Relaxed structures from a DFT study of these cases:
- the reaction O-H* + MoO2Cl2 → O-MoO2Cl* + HCl at a full inhibitor layer of hexamethyldisilazane (bound by SiMe3(NHSiMe3) + H* → SiC3H9* + SiC3H11N; 2.8 per nm²), less one molecule per cell, on amorphous SiO2 with 4.1 OH per nm²
- MoO2Cl2 adsorbed on a full inhibitor layer of hexamethyldisilazane (bound by SiMe3(NHSiMe3) + H* → SiC3H9* + SiC3H11N; 2.8 per nm²), less one molecule per cell, on amorphous SiO2 with 4.1 OH per nm²
- the reaction O-[C3H9Si]* + MoO2Cl2 → O-MoO2Cl* + [C3H9Si]Cl at a full inhibitor layer of hexamethyldisilazane (bound by SiMe3(NHSiMe3) + H* → SiC3H9* + SiC3H11N; 2.8 per nm²), less one molecule per cell, on amorphous SiO2 with 4.1 OH per nm²
- the reaction O-H* + MoO2Cl2 → O-MoO2Cl* + HCl at a full inhibitor layer of hexamethyldisilazane (bound by SiMe3(NHSiMe3) + H* → SiC3H9* + SiC3H11N; 2.8 per nm²) on amorphous SiO2 with 4.1 OH per nm²
- MoO2Cl2 adsorbed on a full inhibitor layer of hexamethyldisilazane (bound by SiMe3(NHSiMe3) + H* → SiC3H9* + SiC3H11N; 2.8 per nm²) on amorphous SiO2 with 4.1 OH per nm²
- the reaction O-[C3H9Si]* + MoO2Cl2 → O-MoOCl2(O[C3H9Si])* at a full inhibitor layer of hexamethyldisilazane (bound by SiMe3(NHSiMe3) + H* → SiC3H9* + SiC3H11N; 2.8 per nm²) on amorphous SiO2 with 4.1 OH per nm²

They can include metastable forms and reference structures, such as a clean host or a free molecule. Learned potentials proposed many of the starting structures, and made any amorphous part.

A slab (C6ClH27MoO62Si31), relaxed in r2SCAN+rVV10 with the first 34 atoms held:
128
Lattice="12.0481 0 0 -0.1842 12.0409 0 0 0 27.5" pbc="T T F"
H 6.495 8.504 6
H 1.397 2.37 6.221
H 5.891 4.253 6.189
H 11.44 11.547 6.235
O 0.269 11.591 6.618
O 0.771 2.226 6.933
O 8.161 3.645 7.092
H 10.633 4.226 7.212
Si 6.606 3.958 7.436
Si 6.571 8.685 7.449
Si 0.771 0.764 7.654
O 7.192 10.182 7.743
H 2.94 4.14 7.884
Si 9.444 3.98 8.027
O 5.941 2.668 8.148
O 7.549 7.546 8.092
O 5.076 8.57 8.086
O 2.237 0.405 8.21
O 6.488 5.182 8.481
O 9.145 0.083 8.704
O 11.695 0.874 8.784
O 9.067 5.368 8.81
O 3.884 10.753 8.875
O 9.703 2.679 8.951
Si 7.654 6.183 8.968
Si 7.948 10.878 9
Si 3.326 0.06 9.347
Si 10.2 1.178 9.301
Si 4.285 9.267 9.312
O 8.806 9.659 9.647
O 2.968 8.441 9.835
O 6.863 11.426 10.101
O 5.329 9.28 10.562
O 2.308 11.819 10.685
Si 2.996 4.294 9.328
O 3.005 5.89 9.456
O 4.476 1.163 9.667
Si 5.356 2.524 9.668
O 4.365 3.745 9.986
O 1.785 3.584 10.143
O 7.314 6.452 10.517
Si 2.854 7.018 10.571
O 6.512 2.675 10.821
O 10.298 1.072 10.908
Si 9.25 9.502 11.197
O 1.411 6.785 11.272
O 10.739 10.017 11.456
O 11.728 3.217 11.562
O 4.15 7.022 11.564
Si 1.297 3.293 11.665
O 9.036 7.992 11.703
Si 7.107 11.446 11.725
O 9.033 3.15 11.804
Si 10.443 2.321 11.942
Si 7.685 7.126 11.922
Si 4.965 8.399 11.911
Si 7.579 2.456 12.022
Si 2.014 0.283 12.138
O 7.812 0.871 12.106
O 8.27 10.412 12.088
O 1.986 1.916 12.213
O 0.328 11.825 12.365
O 6.427 8.005 12.478
O 1.686 4.56 12.624
Si 1.155 6.102 12.727
Si 11.446 10.589 12.795
O 5.942 11.096 12.8
O 3.954 9.223 12.86
O 8.03 6.039 13.056
O 11.68 6.128 13.297
O 0.256 9.327 13.316
O 2.747 11.59 13.259
O 10.698 1.794 13.435
O 7.141 2.833 13.566
O 1.929 7.14 13.721
O 10.403 11.21 13.883
Si 3.329 10.238 13.958
Si 1.121 8.423 14.351
Si 5.928 11.207 14.446
Si 10.284 0.655 14.512
Si 8.202 6.347 14.645
H 7.33 4.344 14.662
O 6.124 0.738 14.808
O 8.707 0.923 14.787
Si 7.342 1.775 14.831
Si 11.325 6.384 14.893
H 7.295 8.437 14.859
O 2.248 9.452 14.881
O 9.738 6.607 15.032
O 4.503 10.665 14.96
H 2.042 1.267 15.101
O 7.254 7.522 15.172
O 7.087 10.377 15.2
O 7.684 4.955 15.335
O 0.052 7.754 15.367
H 1.287 2.812 15.526
O 11.868 5.154 15.769
O 11.053 0.833 15.888
C 1.66 1.867 15.93
O 7.219 2.627 16.197
H 11.219 4.565 16.189
H 9.844 10.021 16.348
H 0.845 10.672 16.486
H 2.51 2.1 16.577
H 9.176 8.429 16.721
Si 0.332 0.978 16.881
O 9.822 3.786 16.858
Si 7.438 10.22 16.865
C 9.137 9.484 16.987
H 5.975 8.231 17.148
Mo 8.196 3.775 17.333
H 8.503 0.443 17.406
C 0.667 11.301 17.36
H 6.738 0.421 17.561
C 6.093 9.198 17.635
H 5.139 9.727 17.588
C 7.463 11.877 17.705
H 1.596 11.322 17.935
H 9.49 9.579 18.017
H -0.094 10.813 17.973
H 11.804 2.998 18.211
Cl 7.615 5.823 18.158
C 11.881 1.927 18.397
H 6.322 9.022 18.69
H 10.918 1.585 18.784
O 8.172 2.889 18.759
H 7.559 11.697 18.78
H 0.577 1.778 19.184
